Relaxed surfaces of RhPr3Te4 (I-42d)

Miller indices refer to the conventional cell with roughly a = 9.7 Å, c = 9.7 Å. A slab's termination, or an adsorbate's site, needn't be the most stable one. Unless it was free, the lattice is the bulk crystal's, which may come from another functional.

A (112) slab (18 Pr, 6 Rh and 24 Te atoms), relaxed in r2SCAN+rVV10 with the first 20 atoms held:
48
Lattice="8.4015 0 0 0 13.7387 0 0 0 27.2719" pbc="T T F"
Te 3.931 1.693 11.582
Te 8.132 8.611 11.582
Te 6.837 4.157 11.735
Te 2.636 6.147 11.735
Te 0.911 11.997 12.414
Te 5.112 12.046 12.414
Pr 7.14 0.778 12.895
Pr 2.939 9.526 12.895
Te 1.204 2.712 13.684
Te 5.404 7.592 13.684
Pr 4.21 4.212 13.79
Pr 0.01 6.092 13.79
Pr 2.878 0 14.331
Rh 7.079 3.435 14.331
Rh 2.878 6.869 14.331
Pr 7.079 10.304 14.331
Te 5.347 1.742 15.537
Te 1.146 8.562 15.537
Te 4.052 11.026 15.69
Te 8.253 13.016 15.69
Te 0.884 10.537 7.806
Te 5.085 13.506 7.806
Te 3.61 4.954 8.432
Te 7.811 5.351 8.432
Pr 5.781 2.646 8.971
Pr 1.58 7.658 8.971
Te 8.336 0.822 9.744
Te 4.135 9.482 9.744
Pr 6.944 11.255 9.728
Pr 2.743 12.788 9.728
Rh 5.812 0.052 10.442
Pr 1.383 3.553 10.376
Pr 5.583 6.752 10.376
Rh 1.611 10.252 10.442
Te 2.386 5.085 16.643
Te 6.587 5.22 16.643
Pr 0.105 2.51 16.816
Pr 4.306 7.794 16.816
Pr 1.414 11.119 17.752
Pr 5.614 12.923 17.752
Te 2.646 0.612 17.886
Te 6.847 9.692 17.886
Pr 4.527 3.125 18.128
Pr 0.326 7.179 18.128
Rh 8.343 0.031 18.153
Rh 4.142 10.273 18.153
Te 6.779 1.659 19.595
Te 2.578 8.645 19.595

A (100) slab (18 Pr, 6 Rh and 24 Te atoms), relaxed in r2SCAN+rVV10:
48
Lattice="9.6742 0 0 0 9.7147 0 0 0 30.1321" pbc="T T F"
Pr 1.656 8.458 7.996
Te 2.296 5.469 8.216
Te 4.574 9.418 8.277
Pr 3.619 2.645 9.171
Te 0.482 1.625 9.316
Te 6.827 3.202 9.355
Pr 9.527 4.85 10.207
Rh 2.52 9.701 10.207
Pr 7.258 0.135 10.254
Rh 4.961 4.799 10.566
Te 6.805 6.732 10.716
Te 0.439 8.046 10.884
Pr 3.673 7.303 11.558
Te 2.753 4.258 11.875
Te 4.408 0.727 11.985
Pr 1.198 1.316 12.609
Pr 6.039 3.506 12.632
Te 9.227 4.175 13.332
Te 7.705 0.68 13.368
Pr 8.416 7.282 13.665
Te 5.269 6.562 14.369
Te 1.949 7.99 14.385
Rh 0.003 0 15.066
Pr 4.831 0 15.066
Pr 2.402 4.857 15.066
Rh 7.263 4.857 15.066
Te 1.949 1.725 15.747
Te 5.269 3.153 15.763
Pr 8.416 2.433 16.467
Te 9.227 5.54 16.8
Te 7.705 9.034 16.764
Pr 6.039 6.209 17.5
Pr 1.198 8.399 17.523
Te 4.408 8.988 18.147
Te 2.753 5.457 18.257
Pr 3.673 2.412 18.574
Te 0.439 1.669 19.248
Te 6.805 2.983 19.416
Rh 4.961 4.916 19.566
Rh 2.52 0.013 19.925
Pr 9.527 4.864 19.925
Pr 7.258 9.579 19.878
Te 6.827 6.513 20.777
Te 0.482 8.09 20.816
Pr 3.619 7.07 20.961
Te 4.574 0.296 21.855
Te 2.296 4.246 21.916
Pr 1.656 1.257 22.137

A (112) slab (18 Pr, 6 Rh and 24 Te atoms), relaxed in r2SCAN+rVV10 with the first 20 atoms held:
48
Lattice="8.4015 0 0 0 13.7387 0 0 0 27.4249" pbc="T T F"
Te 2.515 1.742 11.582
Te 6.716 8.562 11.582
Te 1.22 11.026 11.735
Te 5.421 13.016 11.735
Te 3.696 5.128 12.414
Te 7.897 5.176 12.414
Pr 5.724 2.657 12.895
Pr 1.523 7.647 12.895
Te 8.189 0.722 13.684
Te 3.989 9.582 13.684
Pr 6.995 11.082 13.79
Pr 2.795 12.961 13.79
Rh 5.663 0 14.331
Pr 1.463 3.435 14.331
Pr 5.663 6.869 14.331
Rh 1.463 10.304 14.331
Te 3.931 1.693 15.537
Te 8.132 8.611 15.537
Te 6.837 4.157 15.69
Te 2.636 6.147 15.69
Te 3.616 3.589 7.779
Te 6.386 11.809 8.427
Te 2.215 12.245 8.432
Pr 4.377 0.759 9
Pr 0.244 9.751 9.139
Te 2.614 7.609 9.421
Te 6.972 2.675 9.616
Pr 5.687 5.789 9.876
Pr 1.523 4.34 9.97
Rh 4.404 3.47 10.398
Pr 4.179 10.39 10.411
Pr 8.376 13.683 10.437
Rh 0.217 7.016 10.452
Te 0.975 12.017 16.309
Te 5.1 11.965 16.58
Pr 2.908 9.382 16.852
Pr 7.063 0.78 17.156
Te 1.172 2.92 17.722
Pr 4.151 4.25 17.763
Pr 8.365 6.107 17.76
Te 5.456 7.567 17.822
Rh 6.836 3.36 18.13
Rh 2.731 6.9 18.128
Pr 2.788 0.252 18.247
Pr 7.516 10.362 18.265
Te 5.128 1.847 19.609
Te 1.217 8.518 19.582
Te 0.082 13.015 19.665

A (101) slab (24 Pr, 8 Rh and 32 Te atoms), relaxed in r2SCAN+rVV10 with the first 26 atoms held:
64
Lattice="8.4015 0 0 2.8317 15.8531 0 0 0 29.27" pbc="T T F"
Pr 1.523 1.897 12.145
Rh 1.463 4.917 12.064
Pr 7.14 9.824 12.145
Rh 7.079 12.843 12.064
Te 5.112 7.443 12.961
Te 9.313 7.401 12.985
Te 6.528 15.327 12.985
Te 10.729 15.369 12.961
Pr 5.663 1.94 13.778
Pr 2.878 9.867 13.778
Te 8.132 4.051 13.954
Te 5.347 11.978 13.954
Pr 2.939 5.499 14.635
Pr 8.555 13.426 14.635
Te 2.636 1.992 15.316
Te 8.253 9.919 15.316
Pr 7.079 6.89 15.492
Pr 4.294 14.817 15.492
Te 6.837 0.268 16.309
Te 5.404 4.217 16.285
Te 4.052 8.194 16.309
Te 2.619 12.143 16.285
Pr 8.411 2.97 17.125
Pr 5.626 10.896 17.125
Rh 2.878 3.914 17.206
Rh 8.495 11.84 17.206
Pr 8.625 1.374 8.115
Te 10.777 14.038 8.272
Te 5.156 5.966 8.398
Pr 4.035 3.261 9.121
Pr 9.68 11.03 9.065
Te 1.097 4.282 9.271
Te 2.792 0.341 9.411
Te 8.287 8.341 9.391
Te 6.816 12.251 9.364
Pr 2.761 6.979 10.316
Rh 3.029 15.816 10.307
Rh 5.791 7.751 10.417
Pr 8.433 14.775 10.371
Te 6.656 1.987 10.506
Te 3.947 9.958 10.487
Pr 7.004 5.394 11.085
Pr 4.281 13.146 11.082
Te 3.991 4.018 12.045
Te 9.623 11.95 11.996
Te 6.83 13.962 17.236
Te 1.164 5.977 17.259
Pr 4.196 1.41 18.155
Pr 9.795 9.232 18.155
Te 6.746 7.944 18.747
Rh 4.036 8.97 18.848
Te 4.103 15.762 18.79
Pr 4.22 5.961 18.9
Rh 7.114 1.013 18.958
Pr 10.112 13.596 18.987
Te 6.474 3.618 19.839
Te 8.188 11.288 19.946
Te 3.956 11.471 19.91
Te 2.334 3.451 19.961
Pr 8.658 5.949 20.185
Pr 6.184 13.524 20.177
Te 2.573 7.782 20.897
Te 8.464 15.665 20.959
Pr 8.387 1.61 21.144

A (211) slab (18 Pr, 6 Rh and 24 Te atoms), relaxed in r2SCAN+rVV10 with the first 21 atoms held:
48
Lattice="8.4015 0 0 -0.0467 13.71 0 0 0 27.2786" pbc="T T F"
Te 5.876 5.962 11.572
Te 1.611 12.841 11.558
Te 3.148 3.632 11.743
Te 7.291 1.542 11.832
Rh 0 6.884 11.873
Te 0.551 9.495 12.317
Te 4.752 9.52 12.36
Pr 2.869 6.805 12.817
Pr 6.986 12.027 12.864
Te 4.564 0.233 13.767
Te 0.242 4.999 13.799
Pr 1.355 1.828 13.901
Pr 5.617 3.461 13.855
Pr 2.725 11.174 14.257
Pr 7.069 7.747 14.444
Rh 4.201 8.605 14.846
Te 4.443 5.996 15.521
Te 0.259 12.827 15.535
Te 5.933 10.496 15.707
Rh 2.832 0.038 15.836
Te 1.675 8.407 15.795
Te 4.819 7.987 7.935
Te 0.607 10.719 7.857
Te 6.197 2.954 8.168
Rh 5.93 0.328 8.266
Te 2.093 2.438 8.38
Pr -0.021 13.684 8.899
Pr 4.123 5.091 9.008
Te 1.56 6.969 9.711
Pr 7.157 8.893 9.729
Pr 2.911 9.951 9.688
Te 5.635 11.843 9.747
Pr 8.365 4.184 10.173
Pr 4.379 1.02 10.387
Rh 1.392 1.821 11.017
Te 7.606 2.909 16.559
Te 3.326 2.599 16.652
Pr 1.408 5.368 16.838
Pr 5.586 13.54 16.808
Pr 4.208 8.596 17.72
Pr -0.004 10.423 17.714
Te 7.233 7.255 18.023
Te 2.971 11.721 17.973
Pr 5.423 4.539 18.11
Pr 1.098 0.663 18.16
Rh 6.871 1.506 18.586
Te 3.063 6.131 19.431
Te 7.13 12.66 19.563

A (103) slab (24 Pr, 8 Rh and 32 Te atoms), relaxed in r2SCAN+rVV10 with the first 26 atoms held:
64
Lattice="9.7147 0 0 4.8574 15.354 0 0 0 27.6772" pbc="T T F"
Pr 12.143 10.824 12.21
Pr 4.857 14.554 12.246
Te 6.565 5.086 12.382
Te 10.401 7.698 12.432
Te 8.007 15.342 12.443
Pr 6.186 1.886 12.628
Te 3.15 3.783 12.814
Te 5.544 11.427 12.825
Te 11.423 14.039 12.875
Pr 9.715 4.572 13.011
Pr 7.286 8.301 13.047
Rh 9.715 9.944 13.776
Te 4.171 8.186 13.901
Pr 8.386 12.63 14.159
Te 9.028 1.72 14.416
Rh 9.715 15.316 14.541
Pr 2.429 1.604 15.27
Pr 4.857 5.334 15.306
Te 11.423 11.22 15.442
Te 8.007 6.122 15.503
Te 5.544 13.832 15.492
Pr 11.044 8.02 15.689
Te 5.544 2.207 15.886
Te 1.708 4.819 15.936
Te 8.007 9.917 15.875
Pr 4.857 10.706 16.072
Te 8.771 11.396 7.843
Te 4.166 4.761 8.28
Pr 8.576 0.508 8.4
Rh 9.577 3.04 8.749
Te 6.523 14.528 9.182
Te 5.639 1.393 9.331
Pr 7.15 4.698 9.261
Pr 9.705 8.786 9.375
Te 3.108 9.341 9.375
Te 10.324 5.527 9.511
Pr 5.982 11.149 9.541
Te 12.857 13.048 9.74
Pr 2.498 2.349 9.827
Te 6.672 7.937 9.804
Pr 9.613 13.706 9.99
Rh 4.915 3.689 10.72
Pr 3.513 6.507 10.868
Te 9.084 2.105 11.046
Rh 4.892 9.194 11.456
Te 8.946 10.99 11.469
Pr 12.132 14.395 16.207
Rh 9.778 0.753 16.873
Te 8.998 14.181 17.17
Pr 8.534 3.476 17.354
Rh 9.781 6.252 17.501
Te 3.936 8.217 17.805
Rh 5.07 5.879 17.935
Pr 7.181 7.906 18.225
Pr 9.859 11.233 18.196
Te 1.853 2.056 18.632
Te 12.899 12.197 18.585
Pr 5.799 14.069 18.655
Pr 5.03 1.619 18.772
Pr 2.509 5.536 18.911
Te 7.989 0.642 18.967
Te 6.845 11.044 19.168
Te 10.048 7.962 19.462
Te 6.289 4.349 19.589

A (310) slab (48 Pr, 16 Rh and 64 Te atoms), relaxed in r2SCAN+rVV10:
128
Lattice="9.6742 0 0 0 30.7207 0 0 0 27.8483" pbc="T T F"
Pr 4.692 0.117 8.044
Te 4.3 10.975 8.104
Te 8.969 26.164 8.079
Rh 0.066 30.572 8.21
Te 1.963 1.563 8.515
Te 5.349 6.486 8.881
Te 7.455 29.532 8.891
Te 6.528 16.761 8.986
Te 0.426 21.756 9.029
Pr 6.043 26.488 9.146
Te 5.459 2.71 9.208
Pr 8.407 7.326 9.196
Pr 1.353 11.375 9.179
Te 0.528 17.881 9.245
Pr 2.759 4.647 9.347
Te 7.83 10.427 9.268
Pr 3.486 22.51 9.314
Te 2.871 25.615 9.287
Te 1.925 7.803 9.392
Te 3.021 14.16 9.352
Pr 7.612 19.71 9.486
Te 6.668 23.089 9.524
Rh 7.17 4.65 9.628
Pr 0.966 28.496 9.568
Pr 6.094 13.325 9.698
Rh 2.229 19.866 9.823
Pr 8.495 1.726 9.942
Pr 3.554 17.119 10.111
Te 4.203 29.002 10.447
Pr 4.865 9.282 10.579
Te 9.308 13.697 10.604
Pr 9.58 24.503 10.612
Te 9.442 4.611 10.844
Rh 0.091 9.267 10.864
Rh 4.799 24.559 10.974
Te 4.527 19.978 11.061
Pr 3.614 1.183 11.789
Pr 8.526 16.505 11.761
Pr 6.075 5.266 11.979
Te 2.085 10.576 12.083
Pr 1.179 20.52 12.122
Te 6.764 25.972 12.093
Te 7.754 8.067 12.241
Te 0.448 0.294 12.279
Rh 2.352 29.161 12.342
Pr 7.19 29.174 12.309
Te 2.951 4.266 12.384
Pr 2.434 13.799 12.418
Rh 7.257 13.841 12.371
Te 2.817 23.361 12.374
Te 0.368 27.302 12.44
Te 5.326 11.946 12.474
Te 5.332 15.689 12.504
Pr 1.309 7.2 12.599
Te 7.733 19.561 12.592
Te 6.781 1.635 12.671
Pr 6.059 22.494 12.71
Pr 8.532 11.159 12.798
Te 1.98 17.025 12.886
Pr 3.541 26.442 12.875
Te 4.401 7.61 13.546
Te 9.178 22.98 13.683
Rh 4.834 3.075 13.817
Pr 9.662 3.09 13.844
Pr 4.825 18.415 14.005
Rh 9.671 18.43 14.031
Te 4.341 29.245 14.165
Te 9.238 13.894 14.302
Te 6.817 4.479 14.963
Pr 8.378 25.783 14.974
Pr 3.695 10.346 15.05
Pr 1.222 29.731 15.139
Pr 6.147 14.304 15.249
Te 1.943 19.87 15.177
Te 2.896 1.943 15.256
Te 0.495 5.815 15.344
Pr 7.271 7.705 15.43
Te 0.489 9.558 15.374
Te 5.205 24.924 15.408
Rh 2.419 7.664 15.477
Te 7.788 17.238 15.464
Pr 2.353 23.052 15.539
Rh 7.189 23.064 15.507
Te 7.654 28.865 15.475
Te 2.917 13.438 15.608
Te 5.285 21.21 15.57
Pr 6.016 0.985 15.727
Te 6.922 10.929 15.765
Te 1.926 26.254 15.755
Pr 1.238 16.239 15.87
Pr 3.689 4.999 16.087
Pr 8.451 20.321 16.059
Te 9.364 1.527 16.787
Rh 9.636 27.666 16.874
Rh 4.928 12.237 16.984
Te 4.605 16.893 17.005
Te 4.471 7.808 17.244
Pr 4.743 27.722 17.236
Pr 0.028 12.222 17.269
Te 9.04 23.223 17.402
Pr 8.391 4.385 17.737
Pr 3.658 19.778 17.906
Rh 7.066 1.639 18.025
Pr 1.257 8.18 18.15
Rh 2.333 16.855 18.22
Pr 5.803 23.729 18.28
Te 1.831 29.137 18.324
Pr 2.775 1.795 18.362
Te 7.858 7.345 18.496
Te 6.762 13.702 18.456
Pr 7.596 16.858 18.501
Pr 8.323 29.715 18.534
Te 5.365 3.624 18.604
Te 2.993 11.077 18.581
Te 0.622 18.794 18.641
Te 7.708 26.61 18.561
Pr 6.19 10.129 18.669
Pr 3.57 14.178 18.652
Pr 1.206 25.737 18.702
Te 5.264 30.47 18.819
Te 1.69 4.743 18.862
Te 0.512 15.018 18.968
Te 2.618 22.693 18.957
Te 6.8 19.942 19.333
Rh 4.904 21.653 19.638
Te 9.137 10.529 19.744
Pr 9.529 21.388 19.804
Te 4.132 26.061 19.77
